Relaxed surfaces of LaNi2As2 (P4/nmm)

Miller indices refer to the conventional cell with roughly a = 4.2 Å, c = 9.5 Å. A slab's termination, or an adsorbate's site, needn't be the most stable one. Unless it was free, the lattice is the bulk crystal's, which may come from another functional.

A (112) slab (20 As, 10 La and 20 Ni atoms), relaxed in r2SCAN:
50
Lattice="6.0041 0 0 0 11.1931 0 0 0 27.1429" pbc="T T F"
As 0 9.7 8.029
As 1.546 2.34 8.172
As 4.459 2.34 8.172
Ni 0 4.014 8.247
La 3.002 10.742 8.485
La 3.002 5.183 8.638
Ni 1.244 7.95 8.95
Ni 4.76 7.95 8.95
Ni 0 0.718 9.09
As 0 6.025 9.284
Ni 3.002 2.459 10.136
As 3.002 8.19 10.437
As 1.519 0.791 10.921
As 4.485 0.791 10.921
La 0 3.515 11.05
Ni 1.586 6.348 11.086
Ni 4.418 6.348 11.086
La 0 9.205 11.175
As 3.002 4.48 11.66
Ni 3.002 10.27 11.684
Ni 0 0.871 12.781
As 0 6.606 12.974
La 3.002 1.965 13.526
Ni 1.428 4.752 13.571
Ni 4.576 4.752 13.571
La 3.002 7.539 13.617
As 1.527 10.348 13.571
As 4.477 10.348 13.571
As 0 2.898 14.169
Ni 0 8.633 14.362
As 3.002 5.023 15.482
Ni 3.002 10.426 15.459
La 0 0.299 15.968
Ni 1.586 3.155 16.057
Ni 4.418 3.155 16.057
La 0 5.989 16.093
As 1.519 8.712 16.222
As 4.485 8.712 16.222
As 3.002 1.313 16.706
Ni 3.002 7.045 17.007
As 0 3.479 17.859
Ni 0 8.786 18.053
Ni 1.244 1.554 18.193
Ni 4.76 1.554 18.193
La 3.002 4.321 18.505
La 3.002 9.955 18.658
Ni 0 5.489 18.896
As 1.546 7.163 18.971
As 4.459 7.163 18.971
As 0 10.997 19.114

A (100) slab (12 As, 6 La and 12 Ni atoms), relaxed in r2SCAN:
30
Lattice="4.2456 0 0 0 9.4465 0 0 0 26.2539" pbc="T T F"
As 1.061 4.667 7.537
As 3.184 8.241 7.806
La 3.184 2.339 7.918
Ni 3.184 5.749 7.87
Ni 1.061 9.263 8.25
Ni 1.061 3.658 9.828
Ni 3.184 0.026 9.86
As 3.184 4.68 9.902
La 1.061 7.019 9.895
As 1.061 1.239 10.073
As 1.061 4.696 12.025
As 3.184 8.228 12
La 3.184 2.348 12.12
Ni 3.184 5.776 12.055
Ni 1.061 0 12.197
Ni 3.184 0 14.057
La 1.061 7.099 14.133
Ni 1.061 3.671 14.199
As 3.184 4.75 14.229
As 1.061 1.218 14.254
As 3.184 8.208 16.18
La 3.184 2.428 16.359
As 1.061 4.766 16.352
Ni 3.184 5.788 16.426
Ni 1.061 9.42 16.394
Ni 3.184 0.184 18.003
La 1.061 7.107 18.336
As 1.061 1.206 18.448
Ni 1.061 3.698 18.384
As 3.184 4.78 18.716

A (101) slab (12 As, 6 La and 12 Ni atoms), relaxed in r2SCAN:
30
Lattice="4.2456 0 0 0 10.3567 0 0 0 27.2813" pbc="T T F"
La 1.061 1.762 8.097
As 3.184 3.961 8.518
Ni 1.061 4.766 9.246
As 3.184 10.156 9.227
Ni 1.061 9.105 9.384
Ni 3.184 2.116 10.248
As 1.061 6.951 10.21
Ni 3.184 8.133 10.693
As 1.061 3.031 10.767
La 3.184 5.172 11.662
La 1.061 10.336 11.748
Ni 1.061 7.325 12.56
As 3.184 2.146 12.654
Ni 1.061 3.137 13.137
As 3.184 8.359 13.189
Ni 3.184 0.259 14.144
As 1.061 5.393 14.092
As 1.061 1.25 14.627
Ni 3.184 6.427 14.721
La 3.184 3.416 15.533
La 1.061 8.58 15.619
As 3.184 0.364 16.514
Ni 1.061 5.619 16.588
Ni 1.061 1.279 17.033
As 3.184 6.801 17.071
Ni 3.184 4.647 17.897
Ni 3.184 8.986 18.035
As 1.061 3.596 18.055
As 1.061 9.791 18.763
La 3.184 1.633 19.184

A (111) slab (16 As, 8 La and 16 Ni atoms), relaxed in r2SCAN:
40
Lattice="6.0041 0 0 3.0021 9.912 0 0 0 27.0842" pbc="T T F"
As 1.514 3.488 7.962
As 2.967 9.62 8.346
La 2.989 0.804 8.566
Ni 6.074 1.968 8.927
Ni 2.946 4.216 9.623
Ni 7.766 8.147 9.693
Ni 4.249 8.173 9.664
La 6.013 5.439 9.919
As 4.505 2.731 10.447
As 3.017 6.367 10.485
As 1.502 2.687 10.611
As 6.009 8.774 11.05
La 5.998 0.027 11.538
Ni 3.043 1.244 11.69
Ni 7.451 7.148 12.162
Ni 4.555 7.174 12.163
Ni 5.953 3.241 12.298
La 3.007 4.447 12.855
As 5.991 5.535 13.139
As 1.521 1.779 13.531
As 4.483 1.768 13.553
As 3.015 7.925 13.946
La 6 9.013 14.229
Ni 6.055 0.306 14.786
Ni 4.451 6.285 14.921
Ni 7.56 6.311 14.922
Ni 2.961 2.304 15.394
La 6.01 3.52 15.546
As 2.997 4.686 16.034
As 4.502 0.86 16.473
As 1.499 0.816 16.638
As 5.989 7.092 16.599
La 2.993 8.02 17.165
Ni 4.757 5.286 17.42
Ni 7.245 5.313 17.391
Ni 6.06 9.244 17.462
Ni 5.935 1.58 18.157
La 3.015 2.743 18.519
As 6.039 3.839 18.738
As 4.49 0.059 19.122
